Relaxed point defects in Sc2Se2Te (R-3m)

Each is one defect in a periodic cell, named by the atoms that it adds and removes. Nearby atoms may have rearranged, and its site needn't be the most stable one. Unless it was free, the lattice is the bulk crystal's, which may come from another functional.

Te in place of one Sc atom (Sc19Se20Te11, charge -1), loosely relaxed in r2SCAN+rVV10:
50
Lattice="9.9371 -3.4423 0 -3.9749 2.2949 -9.6297 0 13.7693 0" pbc="T T T"
Sc 0.006 4.599 -7.752
Sc 4.011 4.613 -7.763
Sc -0.001 11.421 -7.762
Sc 3.963 11.436 -7.772
Sc 6 1.144 -7.745
Sc -2.001 8.016 -7.73
Sc 1.997 8.021 -7.709
Sc 5.982 8.029 -7.715
Sc -1.993 14.914 -7.734
Se -1.945 3.433 -6.457
Se 5.96 3.423 -6.456
Se -0.012 6.895 -6.466
Se 3.998 6.9 -6.453
Se -1.99 10.284 -6.457
Se 1.989 10.307 -6.458
Se 5.95 10.32 -6.467
Te 1.979 1.164 -6.438
Se 4.287 -0.205 -6.271
Se 2.021 3.859 -6.255
Se -0.328 13.53 -6.271
Se 4.012 2.305 -3.271
Se 7.924 2.294 -3.277
Se 1.956 5.766 -3.256
Se 5.952 5.785 -3.29
Se -0.01 9.198 -3.312
Se 3.97 9.224 -3.274
Se 2.011 12.593 -3.27
Se 5.984 -1.144 -3.247
Se -0.016 2.287 -3.244
Se 7.927 9.204 -3.246
Sc 3.97 4.61 -2.06
Sc 7.93 4.6 -2.066
Sc 2.025 1.128 -2.031
Sc -0.047 4.57 -1.995
Sc 1.982 8.063 -2.04
Sc 5.942 8.091 -1.984
Sc -0.006 11.485 -2.042
Sc 7.937 -2.278 -1.938
Sc 5.969 1.119 -1.948
Sc 4.012 11.497 -1.949
Te 1.998 3.449 -0.067
Te 5.971 3.469 -0.071
Te 0.005 6.907 -0.071
Te 3.964 6.866 -0.064
Te 7.952 6.865 -0.066
Te 1.977 10.329 -0.062
Te 0.016 13.754 -0.058
Te 3.959 0.015 -0.046
Te 7.972 0.004 -0.02
Te 5.958 10.32 -0.018

Te in place of one Sc atom (Sc19Se20Te11, charge -3), loosely relaxed in r2SCAN+rVV10:
50
Lattice="9.9371 -3.4423 0 -3.9749 2.2949 -9.6297 0 13.7693 0" pbc="T T T"
Sc -2.059 7.967 -7.758
Sc 5.966 1.028 -7.685
Sc 1.988 8.007 -7.675
Sc 5.979 7.986 -7.743
Sc 0.002 11.441 -7.692
Sc 3.986 11.47 -7.723
Sc 0.138 4.403 -7.619
Sc 3.837 4.396 -7.579
Sc -1.92 14.819 -7.639
Te 1.987 2.222 -6.862
Se -0.069 6.914 -6.509
Se 4.022 6.913 -6.471
Se -2.023 10.225 -6.474
Se 5.953 10.241 -6.476
Se 4.217 -0.222 -6.385
Se 5.957 3.348 -6.427
Se -1.936 3.37 -6.42
Se 1.999 10.281 -6.437
Se -0.205 13.516 -6.349
Se 1.972 4.433 -5.73
Se 5.979 -1.173 -3.289
Se -0.021 2.269 -3.302
Se 4.011 2.319 -3.274
Se 7.943 2.288 -3.282
Se -0.009 9.168 -3.261
Se 3.947 9.189 -3.252
Se 7.921 9.174 -3.263
Se 1.977 12.569 -3.322
Se 5.944 5.726 -3.224
Se 2.022 5.844 -3.047
Sc 1.999 1.108 -2.089
Sc 7.939 -2.304 -1.951
Sc 5.972 1.082 -1.984
Sc -0.023 4.535 -2.007
Sc 7.943 4.564 -2.006
Sc 5.933 8.072 -1.967
Sc -0.019 11.48 -2.027
Sc 4.003 11.495 -1.982
Sc 3.991 4.556 -1.918
Sc 1.974 8.121 -1.89
Te 3.882 0.008 -0.173
Te 8.037 -0.023 -0.136
Te 7.942 6.847 -0.068
Te 0.022 13.72 -0.073
Te 2.001 3.374 -0.048
Te 5.986 3.373 -0.001
Te 9.887 3.404 -0.037
Te 3.973 6.853 -0.024
Te 5.95 10.319 -0.04
Te 1.983 10.35 -0.042

Te in place of one Sc atom (Sc19Se20Te11, charge -2, atomic moments summing to 0.6 μB), relaxed in r2SCAN+rVV10:
50
Lattice="9.9371 -3.4423 0 -3.9749 2.2949 -9.6297 0 13.7693 0" pbc="T T T"
Te 1.999 12.639 -9.618
Sc -0.117 4.614 -7.778
Sc -2.027 8.034 -7.761
Sc 1.992 7.998 -7.691
Sc 5.945 7.965 -7.713
Sc 3.943 11.394 -7.723
Sc -0.028 11.488 -7.66
Sc 5.803 1.136 -7.633
Sc 3.87 4.353 -7.625
Sc -1.97 14.849 -7.631
Te 2.591 1.634 -6.795
Se -2.025 3.454 -6.467
Se 3.973 6.813 -6.483
Se -0.053 6.915 -6.477
Se 6.001 3.444 -6.407
Se 5.912 10.234 -6.446
Se -2.034 10.258 -6.438
Se 1.97 10.266 -6.421
Se -0.257 13.579 -6.321
Se 4.297 -0.363 -6.133
Se 1.778 4.026 -6.079
Se 0.028 2.236 -3.299
Se 7.914 2.328 -3.329
Se -0.005 9.203 -3.267
Se 5.978 -1.165 -3.226
Se 3.981 2.314 -3.244
Se 2.042 5.828 -3.245
Se 5.953 5.779 -3.244
Se 3.969 9.231 -3.235
Se 7.935 9.181 -3.24
Se 2.004 12.607 -3.23
Sc 0.002 4.587 -2.15
Sc 7.967 -2.301 -1.956
Sc 2.012 1.123 -1.966
Sc 5.972 1.127 -1.975
Sc 3.985 4.608 -1.981
Sc 7.937 4.59 -2.032
Sc 1.979 8.083 -1.96
Sc -0.01 11.492 -1.992
Sc 5.94 8.095 -1.946
Sc 4.005 11.496 -1.906
Te 8.089 0.053 -0.217
Te 1.938 3.459 -0.079
Te -0.031 6.864 -0.078
Te 3.981 0.016 -0.014
Te 5.971 3.421 -0.039
Te 7.942 6.85 -0.05
Te 3.969 6.882 -0.034
Te 1.964 10.332 -0.021
Te -0.004 13.755 -0.01

Sc in place of one Se atom (Sc21Se19Te10, charge +1, atomic moments summing to 1.3 μB), loosely relaxed in r2SCAN+rVV10:
50
Lattice="9.9371 -3.4423 0 -3.9749 2.2949 -9.6297 0 13.7693 0" pbc="T T T"
Te 0.01 2.303 -9.611
Te 3.947 2.289 -9.611
Te 1.983 12.643 -9.617
Sc 5.972 1.232 -7.745
Sc 0.031 4.559 -7.652
Sc 5.954 8.023 -7.668
Sc 3.927 11.427 -7.709
Sc -1.926 14.874 -7.716
Sc 1.974 1.127 -7.636
Sc 3.982 4.599 -7.637
Sc -1.971 8.034 -7.647
Sc 1.983 8.013 -7.638
Sc 0.002 11.456 -7.64
Se 1.996 3.423 -6.371
Se 5.972 3.44 -6.387
Se -0.004 6.855 -6.383
Se 3.981 6.888 -6.374
Se -1.996 10.327 -6.389
Se 1.984 10.306 -6.379
Se 0.013 13.75 -6.363
Se 4.051 -0.021 -6.326
Se -2.045 3.434 -6.31
Se 5.968 10.34 -6.299
Sc 5.977 -1.188 -4.987
Se -0.005 9.189 -3.265
Se -0.058 2.295 -3.23
Se 4.007 2.27 -3.242
Se 7.904 2.26 -3.225
Se 1.972 5.741 -3.245
Se 5.959 5.764 -3.248
Se 3.994 9.254 -3.229
Se 7.926 9.254 -3.242
Se 2.05 12.62 -3.239
Sc 1.98 1.159 -2.004
Sc -0.012 4.598 -1.968
Sc 3.977 4.61 -2.005
Sc 7.948 4.598 -1.998
Sc 1.987 8.044 -2.001
Sc 5.96 8.051 -1.968
Sc -0.011 11.487 -2.026
Sc 7.956 -2.295 -1.882
Sc 5.945 1.171 -1.886
Sc 3.944 11.473 -1.854
Te 0.007 0.002 -0.018
Te 2.006 3.434 -0.007
Te 5.96 3.442 0.001
Te 0 6.878 -0.004
Te 3.977 6.889 -0.011
Te 7.961 6.883 -0.02
Te 1.972 10.316 -0.005

Sc in place of one Se atom (Sc21Se19Te10, charge +3), loosely relaxed in r2SCAN+rVV10:
50
Lattice="9.9371 -3.4423 0 -3.9749 2.2949 -9.6297 0 13.7693 0" pbc="T T T"
Te 0.004 2.312 -9.591
Te 3.929 2.284 -9.594
Te -1.954 5.72 -9.627
Te 1.983 5.749 -9.61
Te -2.032 12.616 -9.618
Te 1.982 12.666 -9.598
Sc 5.977 1.234 -7.778
Sc 3.904 11.412 -7.776
Sc -1.905 14.854 -7.741
Sc 1.938 1.181 -7.595
Sc 0.071 4.633 -7.625
Sc 3.987 4.602 -7.62
Sc 5.952 7.931 -7.637
Sc -1.976 8.033 -7.641
Sc 1.986 8.033 -7.63
Sc -0.01 11.445 -7.642
Se 5.969 3.407 -6.388
Se 0.003 6.876 -6.359
Se -1.993 10.318 -6.361
Se 2.005 10.334 -6.387
Se -0.013 13.752 -6.358
Se 4.056 -0.06 -6.332
Se -2.038 3.406 -6.326
Se 1.993 3.437 -6.333
Se 3.973 6.887 -6.347
Se 5.959 10.366 -6.33
Sc 5.986 -1.179 -4.962
Se 5.97 5.771 -3.258
Se -0.004 9.187 -3.27
Se 7.909 9.274 -3.26
Se 2.067 12.631 -3.264
Se 7.898 2.234 -3.243
Se -0.078 2.302 -3.245
Se 4.008 2.257 -3.249
Se 1.972 5.732 -3.245
Se 3.994 9.278 -3.23
Sc -0.009 11.497 -2.072
Sc 1.966 1.163 -2.028
Sc -0.011 4.594 -1.971
Sc 3.989 4.606 -2.018
Sc 7.948 4.583 -2.031
Sc 1.986 8.028 -2.014
Sc 5.954 8.046 -1.981
Sc 5.949 1.214 -1.872
Sc 3.918 11.463 -1.857
Sc 8.002 -2.321 -1.848
Te -0.002 6.892 -0.003
Te 3.975 6.883 -0.011
Te 7.985 6.868 -0.015
Te 0.026 13.748 -0.011

Sc in place of one Se atom (Sc21Se19Te10, charge +5), loosely relaxed in r2SCAN+rVV10:
50
Lattice="9.9371 -3.4423 0 -3.9749 2.2949 -9.6297 0 13.7693 0" pbc="T T T"
Te 5.936 5.719 -9.628
Te 1.995 5.874 -9.551
Te -3.848 15.99 -9.605
Te -2.112 12.535 -9.548
Sc 5.987 1.287 -7.847
Sc 3.872 11.395 -7.843
Sc -1.827 14.807 -7.732
Sc 1.931 1.207 -7.623
Sc 3.975 4.599 -7.599
Sc 0.08 4.682 -7.629
Sc 5.905 7.866 -7.584
Sc -1.978 8.038 -7.641
Sc 1.969 8.08 -7.552
Sc -0.016 11.424 -7.627
Se 4.049 -0.041 -6.388
Se -2.033 3.398 -6.369
Se 5.957 3.392 -6.401
Se 2.026 10.395 -6.362
Se 1.968 3.436 -6.338
Se -0.016 6.884 -6.327
Se 3.934 6.859 -6.292
Se -1.995 10.311 -6.338
Se 5.959 10.384 -6.344
Se 0.032 13.741 -6.344
Sc 5.954 -1.143 -5.189
Se 4.064 2.27 -3.27
Se 1.943 5.712 -3.289
Se 5.975 5.79 -3.27
Se 0.023 9.177 -3.319
Se 7.909 9.292 -3.258
Se 7.88 2.233 -3.244
Se -0.068 2.27 -3.24
Se 3.968 9.266 -3.211
Se 2.095 12.604 -3.24
Sc 2.028 1.176 -2.053
Sc 7.981 4.618 -2.074
Sc 3.967 4.653 -2.056
Sc -0.033 11.454 -2.104
Sc -0.014 4.584 -1.98
Sc 1.961 7.967 -2.022
Sc 5.945 8.042 -1.97
Sc 8.238 -2.454 -1.715
Sc 5.96 1.505 -1.714
Sc 3.682 11.296 -1.694
Te 4.011 0.003 -0.021
Te 7.88 -0.018 -0.04
Te 2.033 3.431 -0.016
Te 3.974 6.892 -0.002
Te 7.976 6.86 -0.009
Te 5.953 10.404 -0.03

Sc in place of one Se atom (Sc21Se19Te10, charge -1, atomic moments summing to 1.3 μB), relaxed in r2SCAN+rVV10:
50
Lattice="9.9371 -3.4423 0 -3.9749 2.2949 -9.6297 0 13.7693 0" pbc="T T T"
Te 0.014 2.305 -9.623
Te 3.953 2.291 -9.617
Te 1.98 12.632 -9.619
Sc 5.965 1.168 -7.706
Sc -0.011 4.533 -7.693
Sc -1.984 8.021 -7.655
Sc 1.98 8 -7.652
Sc 5.968 8.048 -7.691
Sc 3.946 11.437 -7.711
Sc -1.911 14.887 -7.744
Sc 2.04 1.122 -7.648
Sc 3.98 4.591 -7.649
Sc 0.007 11.459 -7.646
Se 1.992 3.428 -6.39
Se 5.963 3.443 -6.383
Se -0.016 6.855 -6.4
Se 3.981 6.895 -6.391
Se -1.996 10.326 -6.398
Se 1.981 10.299 -6.383
Se 0.022 13.749 -6.39
Se 4.004 -0.047 -6.268
Se -1.997 3.417 -6.292
Se 5.986 10.349 -6.306
Sc 5.996 -1.167 -5.007
Se -0.008 9.197 -3.253
Se -0.056 2.309 -3.22
Se 3.997 2.263 -3.234
Se 7.92 2.264 -3.22
Se 1.976 5.755 -3.238
Se 5.953 5.758 -3.248
Se 4.009 9.248 -3.232
Se 7.923 9.248 -3.232
Se 2.034 12.626 -3.234
Sc 1.969 1.157 -1.976
Sc 3.965 4.597 -1.994
Sc 7.934 4.592 -1.982
Sc 5.952 8.049 -1.963
Sc 1.992 8.074 -1.988
Sc -0.01 11.499 -1.996
Sc 7.932 -2.274 -1.892
Sc 5.944 1.154 -1.88
Sc -0.007 4.607 -1.943
Sc 3.946 11.501 -1.849
Te 0.001 0.002 -0.016
Te 1.998 3.438 -0.012
Te 5.964 3.452 -0.01
Te 0.002 6.881 -0.003
Te 3.974 6.885 -0.008
Te 7.955 6.886 -0.018
Te 1.973 10.313 -0.011

Sc in place of one Se atom (Sc21Se19Te10, charge -3), relaxed in r2SCAN+rVV10:
50
Lattice="9.9371 -3.4423 0 -3.9749 2.2949 -9.6297 0 13.7693 0" pbc="T T T"
Te 3.952 2.301 -9.621
Te 1.969 12.628 -9.622
Sc -1.927 14.893 -7.758
Sc 2.065 1.115 -7.684
Sc 5.944 1.16 -7.732
Sc -0.042 4.518 -7.712
Sc 3.968 4.577 -7.673
Sc -1.992 8.026 -7.663
Sc 1.977 7.998 -7.658
Sc 5.968 8.057 -7.714
Sc 3.942 11.461 -7.736
Sc 0.023 11.476 -7.649
Se 1.993 3.432 -6.403
Se 5.968 3.446 -6.388
Se -0.02 6.855 -6.403
Se 3.985 6.887 -6.402
Se -1.99 10.331 -6.402
Se 1.99 10.289 -6.382
Se 0.027 13.759 -6.395
Se 4.013 -0.057 -6.265
Se -2 3.422 -6.286
Se 5.979 10.341 -6.31
Sc 6.005 -1.179 -5.028
Se -0.05 2.31 -3.213
Se 3.99 2.267 -3.232
Se 7.921 2.288 -3.226
Se 1.965 5.766 -3.233
Se 5.939 5.758 -3.235
Se -0.014 9.206 -3.239
Se 4 9.241 -3.242
Se 7.923 9.242 -3.224
Se 2.02 12.621 -3.232
Sc 3.948 4.585 -1.982
Sc 7.932 4.601 -1.962
Sc 1.995 8.08 -1.977
Sc -0.002 11.511 -1.955
Sc 1.975 1.146 -1.946
Sc 5.963 1.134 -1.881
Sc -0.014 4.586 -1.92
Sc 5.958 8.062 -1.945
Sc 7.952 -2.289 -1.846
Sc 3.97 11.512 -1.844
Te 0.011 0 0.001
Te 3.99 0.011 -0.002
Te 1.999 3.439 -0.009
Te 5.96 3.449 -0.016
Te 0.005 6.879 -0.003
Te 3.973 6.885 -0.008
Te 7.948 6.886 -0.014
Te 1.987 10.315 -0.011

Sc in place of one Se atom (Sc21Se19Te10, charge +2, atomic moments summing to 0.7 μB), relaxed in r2SCAN+rVV10:
50
Lattice="9.9371 -3.4423 0 -3.9749 2.2949 -9.6297 0 13.7693 0" pbc="T T T"
Te 0.01 2.304 -9.605
Te 3.937 2.284 -9.597
Te 1.982 5.749 -9.617
Te -2.025 12.618 -9.624
Te 1.982 12.658 -9.602
Sc 5.98 1.222 -7.76
Sc 3.915 11.412 -7.76
Sc -1.929 14.881 -7.701
Sc 1.945 1.17 -7.6
Sc 0.047 4.584 -7.643
Sc 3.987 4.607 -7.63
Sc -1.97 8.031 -7.64
Sc 1.987 8.016 -7.635
Sc 5.974 7.972 -7.647
Sc -0.012 11.454 -7.642
Se 5.965 3.419 -6.393
Se 0 6.864 -6.375
Se 3.98 6.888 -6.362
Se -1.992 10.318 -6.362
Se 1.994 10.324 -6.395
Se 0 13.748 -6.355
Se 4.056 -0.063 -6.323
Se 1.998 3.432 -6.342
Se -2.031 3.451 -6.332
Se 5.934 10.344 -6.335
Sc 6.029 -1.197 -4.947
Se 5.97 5.765 -3.257
Se -0.008 9.193 -3.258
Se 7.912 9.265 -3.258
Se 2.053 12.629 -3.263
Se 7.903 2.242 -3.24
Se -0.069 2.305 -3.246
Se 4.001 2.261 -3.246
Se 1.977 5.743 -3.242
Se 3.999 9.268 -3.238
Sc 1.963 1.157 -2.016
Sc -0.01 4.6 -1.974
Sc 3.986 4.605 -2.013
Sc 7.944 4.578 -2.015
Sc 1.991 8.047 -2.004
Sc 5.951 8.046 -1.984
Sc -0.01 11.502 -2.048
Sc 7.983 -2.308 -1.868
Sc 5.942 1.193 -1.875
Sc 3.914 11.471 -1.855
Te 2.014 3.43 -0.005
Te -0.001 6.89 -0.003
Te 3.976 6.882 -0.011
Te 7.975 6.874 -0.019
Te 0.021 13.757 -0.009

Sc in place of one Se atom (Sc21Se19Te10, charge +4, atomic moments summing to 0.4 μB), loosely relaxed in r2SCAN+rVV10:
50
Lattice="9.9371 -3.4423 0 -3.9749 2.2949 -9.6297 0 13.7693 0" pbc="T T T"
Te 0.021 2.304 -9.616
Te 3.923 2.282 -9.627
Te 1.991 5.795 -9.595
Te -2.054 12.586 -9.595
Sc 5.981 1.26 -7.806
Sc 3.885 11.404 -7.808
Sc -1.871 14.835 -7.739
Sc 1.943 1.188 -7.607
Sc 3.981 4.598 -7.61
Sc 0.069 4.654 -7.625
Sc 5.928 7.904 -7.62
Sc -1.974 8.034 -7.643
Sc 1.979 8.053 -7.604
Sc -0.011 11.431 -7.637
Se 5.965 3.402 -6.396
Se -1.996 10.316 -6.356
Se 2.015 10.358 -6.377
Se 0.007 13.746 -6.359
Se 4.067 -0.062 -6.345
Se -2.047 3.395 -6.335
Se 1.979 3.435 -6.338
Se -0.001 6.88 -6.345
Se 3.954 6.874 -6.326
Se 5.955 10.382 -6.332
Sc 5.971 -1.171 -5.027
Se 4.031 2.28 -3.256
Se 1.954 5.722 -3.265
Se 5.972 5.78 -3.263
Se 0.015 9.18 -3.3
Se 7.911 9.275 -3.253
Se 2.064 12.621 -3.254
Se 7.9 2.245 -3.242
Se -0.063 2.287 -3.24
Se 3.977 9.266 -3.221
Sc 7.969 4.609 -2.052
Sc -0.023 11.467 -2.083
Sc 2.002 1.171 -2.035
Sc -0.011 4.588 -1.969
Sc 3.976 4.639 -2.03
Sc 1.972 7.995 -2.016
Sc 5.947 8.041 -1.972
Sc 8.115 -2.381 -1.795
Sc 5.959 1.357 -1.813
Sc 3.8 11.388 -1.796
Te 2.022 3.427 -0.002
Te 9.921 3.43 0.001
Te 3.975 6.891 -0.004
Te 7.975 6.867 -0.01
Te 5.952 10.385 -0.001
Te 0.06 13.733 -0.004

Sc in place of one Te atom (Sc21Se20Te9, charge +1, atomic moments summing to 2.4 μB), relaxed in r2SCAN+rVV10:
50
Lattice="9.9371 -3.4423 0 -3.9749 2.2949 -9.6297 0 13.7693 0" pbc="T T T"
Te 4.055 2.191 -9.593
Te 3.954 9.188 -9.55
Te 2.035 12.535 -9.593
Te -0.072 2.271 -9.513
Te -2.064 5.75 -9.463
Te 1.945 5.688 -9.523
Te 5.932 5.729 -9.535
Te -0.033 9.155 -9.544
Te -2.06 12.683 -9.543
Sc 1.966 1.106 -7.858
Sc 3.974 4.572 -7.595
Sc 1.943 7.982 -7.554
Sc 5.931 8.015 -7.559
Sc -0.015 11.412 -7.626
Sc 5.936 1.244 -7.468
Sc -0.068 4.565 -7.539
Sc -2.007 8.042 -7.518
Sc 3.828 11.376 -7.525
Sc -1.946 14.881 -7.515
Se 5.924 10.364 -6.352
Se 3.911 -0.006 -6.32
Se 1.973 3.338 -6.306
Se -2.058 3.406 -6.293
Se -0.026 6.843 -6.266
Se 3.95 6.839 -6.305
Se -2.002 10.343 -6.289
Se 1.913 10.265 -6.251
Se 0.057 13.722 -6.287
Se 5.917 3.476 -6.217
Sc 1.962 1.101 -4.713
Se 5.857 -1.124 -3.196
Se 7.877 2.266 -3.156
Se 1.959 5.722 -3.175
Se 5.901 5.684 -3.164
Se -0.044 9.121 -3.18
Se 3.916 9.181 -3.169
Se 7.947 9.165 -3.168
Se 0.019 2.22 -3.101
Se 3.866 2.249 -3.117
Se 1.914 12.678 -3.078
Sc 7.79 -2.293 -1.975
Sc 5.918 8.001 -1.954
Sc -0.032 4.637 -1.905
Sc 3.918 4.606 -1.854
Sc 7.894 4.555 -1.885
Sc 1.963 8.004 -1.883
Sc -0.078 11.355 -1.93
Sc 5.927 1.106 -1.829
Sc 3.968 11.431 -1.835
Sc 1.949 1.152 -1.586

Sc in place of one Te atom (Sc21Se20Te9, charge +3), loosely relaxed in r2SCAN+rVV10:
50
Lattice="9.9371 -3.4423 0 -3.9749 2.2949 -9.6297 0 13.7693 0" pbc="T T T"
Te 4.025 9.355 -9.62
Te 1.944 12.685 -9.628
Sc -2.755 15.126 -8.965
Sc 5.849 1.162 -7.794
Sc -0.062 11.426 -7.795
Sc 0.025 4.604 -7.72
Sc 2.024 8.038 -7.69
Sc 5.952 8.032 -7.72
Sc 1.962 1.194 -7.604
Sc 3.984 4.617 -7.62
Sc -1.973 8.001 -7.634
Sc 3.787 11.544 -7.625
Se -2.079 3.135 -6.875
Se 6.045 10.504 -6.723
Se 3.947 0.042 -6.385
Se 5.973 3.393 -6.427
Se 1.943 3.466 -6.378
Se 0.021 6.856 -6.425
Se 4.004 6.924 -6.391
Se 1.873 10.346 -6.271
Se -1.966 10.361 -6.317
Se 0.039 13.614 -6.231
Sc -2.025 14.937 -5.057
Sc 0.018 11.48 -4.397
Se 4.001 2.355 -3.383
Se -0.125 2.306 -3.28
Se 7.923 2.39 -3.287
Se 1.96 5.735 -3.299
Se 5.957 5.803 -3.281
Se -0.041 9.144 -3.286
Se 3.972 9.22 -3.301
Se 7.846 9.363 -3.341
Se 6.083 -1.218 -3.213
Se 1.533 12.624 -2.507
Sc 5.956 1.202 -2.084
Sc 2.048 1.353 -2.062
Sc 1.968 8.044 -2.069
Sc 3.965 4.622 -2.045
Sc -0.058 4.701 -2.025
Sc 7.916 4.683 -1.957
Sc 5.917 8.033 -1.982
Sc 3.908 11.445 -1.989
Sc 8.087 -2.337 -1.647
Te 3.954 0.004 -0.084
Te 1.929 3.458 -0.06
Te 7.87 0.053 -0.007
Te 5.958 3.447 -0.027
Te -0.001 6.908 -0.006
Te 3.97 6.865 -0.035
Te 2.047 10.188 -0.023

Sc in place of one Te atom (Sc21Se20Te9, charge +5), loosely relaxed in r2SCAN+rVV10:
50
Lattice="9.9371 -3.4423 0 -3.9749 2.2949 -9.6297 0 13.7693 0" pbc="T T T"
Te -0.037 2.305 -9.566
Te -0.017 9.102 -9.551
Te -1.777 12.574 -9.593
Te 2.118 12.681 -9.606
Te 4.068 2.257 -9.528
Te -2.045 5.695 -9.51
Te 1.961 5.702 -9.506
Te 5.986 5.811 -9.518
Te 3.68 9.097 -9.482
Se 5.963 10.919 -7.817
Sc 0.011 11.404 -7.833
Sc 5.908 8.109 -7.723
Sc 2.13 1.251 -7.583
Sc 0.021 4.615 -7.523
Sc 3.992 4.653 -7.539
Sc 1.924 7.898 -7.456
Sc -1.981 8.043 -7.518
Sc -1.559 1.259 -7.43
Sc 6.019 1.298 -7.383
Sc 3.56 11.612 -7.422
Se 2.018 3.464 -6.273
Se 4.066 6.978 -6.288
Se -1.965 10.503 -6.289
Se 4.008 0.053 -6.246
Se -1.95 3.456 -6.23
Se 5.979 3.554 -6.209
Se -0.073 6.869 -6.198
Se 0.22 13.602 -6.227
Se 1.776 10.25 -6.131
Sc -0.063 11.485 -4.528
Se 5.888 -1.044 -3.276
Se 3.992 9.198 -3.25
Se 0.027 2.343 -3.159
Se 7.95 2.345 -3.152
Se 4.044 2.355 -3.243
Se 5.935 5.741 -3.211
Se 1.992 5.778 -3.204
Se 8.099 9.227 -2.866
Se -0.057 9.398 -2.869
Se 1.76 12.625 -2.827
Sc 7.851 -2.046 -2.036
Sc 2.103 1.348 -1.986
Sc 5.895 7.982 -1.957
Sc 4.005 11.459 -1.97
Sc 5.985 1.215 -1.893
Sc 3.951 4.613 -1.932
Sc 0.021 4.663 -1.909
Sc 2.053 8.017 -1.921
Sc 7.825 4.575 -1.844
Sc -0.08 11.498 -1.14

Sc in place of one Te atom (Sc21Se20Te9, charge -1, atomic moments summing to 1.4 μB), loosely relaxed in r2SCAN+rVV10:
50
Lattice="9.9371 -3.4423 0 -3.9749 2.2949 -9.6297 0 13.7693 0" pbc="T T T"
Te 3.977 2.173 -9.578
Te 1.991 5.734 -9.582
Te 5.936 5.707 -9.601
Te 3.908 9.122 -9.6
Te -0.027 9.172 -9.605
Te 1.898 12.622 -9.606
Te -2.088 12.681 -9.576
Sc 4.133 11.563 -7.871
Sc 1.93 1.138 -7.651
Sc -1.974 7.997 -7.681
Sc -0.026 4.548 -7.59
Sc 3.972 4.524 -7.65
Sc 5.959 8.017 -7.606
Sc 1.994 8.051 -7.595
Sc -0.005 11.469 -7.615
Sc 5.964 1.015 -7.528
Sc -2.064 14.951 -7.521
Se 2.067 10.386 -6.466
Se 3.883 -0.052 -6.381
Se 6.002 3.412 -6.439
Se 3.963 6.827 -6.376
Se -0.011 6.864 -6.379
Se -1.991 10.271 -6.381
Se 5.877 10.3 -6.369
Se -0.024 13.749 -6.363
Se 1.975 3.404 -6.349
Se -1.94 3.453 -6.225
Se 4.503 2.599 -3.461
Se -0.028 9.097 -3.267
Se 7.84 9.162 -3.257
Se 5.79 -1.084 -3.214
Se 8.041 2.246 -3.209
Se 1.99 5.718 -3.176
Se 5.999 5.81 -3.239
Se 3.889 9.205 -3.223
Se -0.034 2.119 -2.998
Se 1.764 12.676 -3.007
Sc 2.464 1.399 -2.619
Sc 4.045 4.65 -1.952
Sc 7.932 4.557 -1.969
Sc 5.889 8.064 -1.965
Sc 7.702 -2.358 -1.945
Sc 6.056 1.158 -1.898
Sc 0.021 4.555 -1.899
Sc 1.931 8.054 -1.921
Sc -0.224 11.333 -1.929
Sc 3.869 11.466 -1.913
Sc 0.684 0.394 -0.739
Te 1.971 3.238 -0.064
Te 3.761 0.045 -0.045

Sc in place of one Te atom (Sc21Se20Te9, charge -3), loosely relaxed in r2SCAN+rVV10:
50
Lattice="9.9371 -3.4423 0 -3.9749 2.2949 -9.6297 0 13.7693 0" pbc="T T T"
Te -0.118 2.327 -9.562
Te 3.953 2.404 -9.601
Te 2.014 5.761 -9.594
Te 5.971 5.777 -9.598
Te 0.024 9.24 -9.606
Te 2.035 12.682 -9.582
Sc 5.956 0.694 -8.155
Sc 1.945 1.163 -7.653
Sc 2.044 8.086 -7.683
Sc 0.038 11.543 -7.714
Sc -0.029 4.567 -7.64
Sc 4.033 4.564 -7.596
Sc -2.019 8.011 -7.624
Sc 6.006 8.063 -7.59
Sc 4.037 11.576 -7.545
Sc -2.069 14.966 -7.468
Se 5.984 3.251 -6.553
Se 0.056 6.893 -6.462
Se 3.987 0.116 -6.424
Se -2.028 3.534 -6.396
Se 1.987 3.458 -6.374
Se 3.988 6.892 -6.384
Se -1.931 10.337 -6.378
Se 1.962 10.326 -6.386
Se 0.016 13.744 -6.347
Se 5.938 10.245 -6.24
Se 0.001 8.592 -3.494
Se -0.049 2.426 -3.257
Se 4.007 2.417 -3.262
Se 5.863 -1.066 -3.22
Se 7.86 2.254 -3.222
Se 2.044 5.711 -3.226
Se 6.031 5.848 -3.206
Se 3.964 9.252 -3.173
Se 8.128 9.333 -2.901
Se 1.837 12.741 -2.883
Sc 0.006 10.908 -2.569
Sc 7.932 4.515 -1.952
Sc -0.019 4.671 -1.975
Sc 7.91 -2.04 -1.854
Sc 5.855 1.172 -1.894
Sc 1.977 1.419 -1.942
Sc 4.037 4.647 -1.932
Sc 2.012 7.99 -1.924
Sc 5.968 8.12 -1.903
Sc 4.011 11.515 -1.825
Sc 0.026 12.976 -0.572
Te 8.123 7.036 -0.065
Te 1.797 10.471 -0.053
Te 2.008 3.548 -0.006
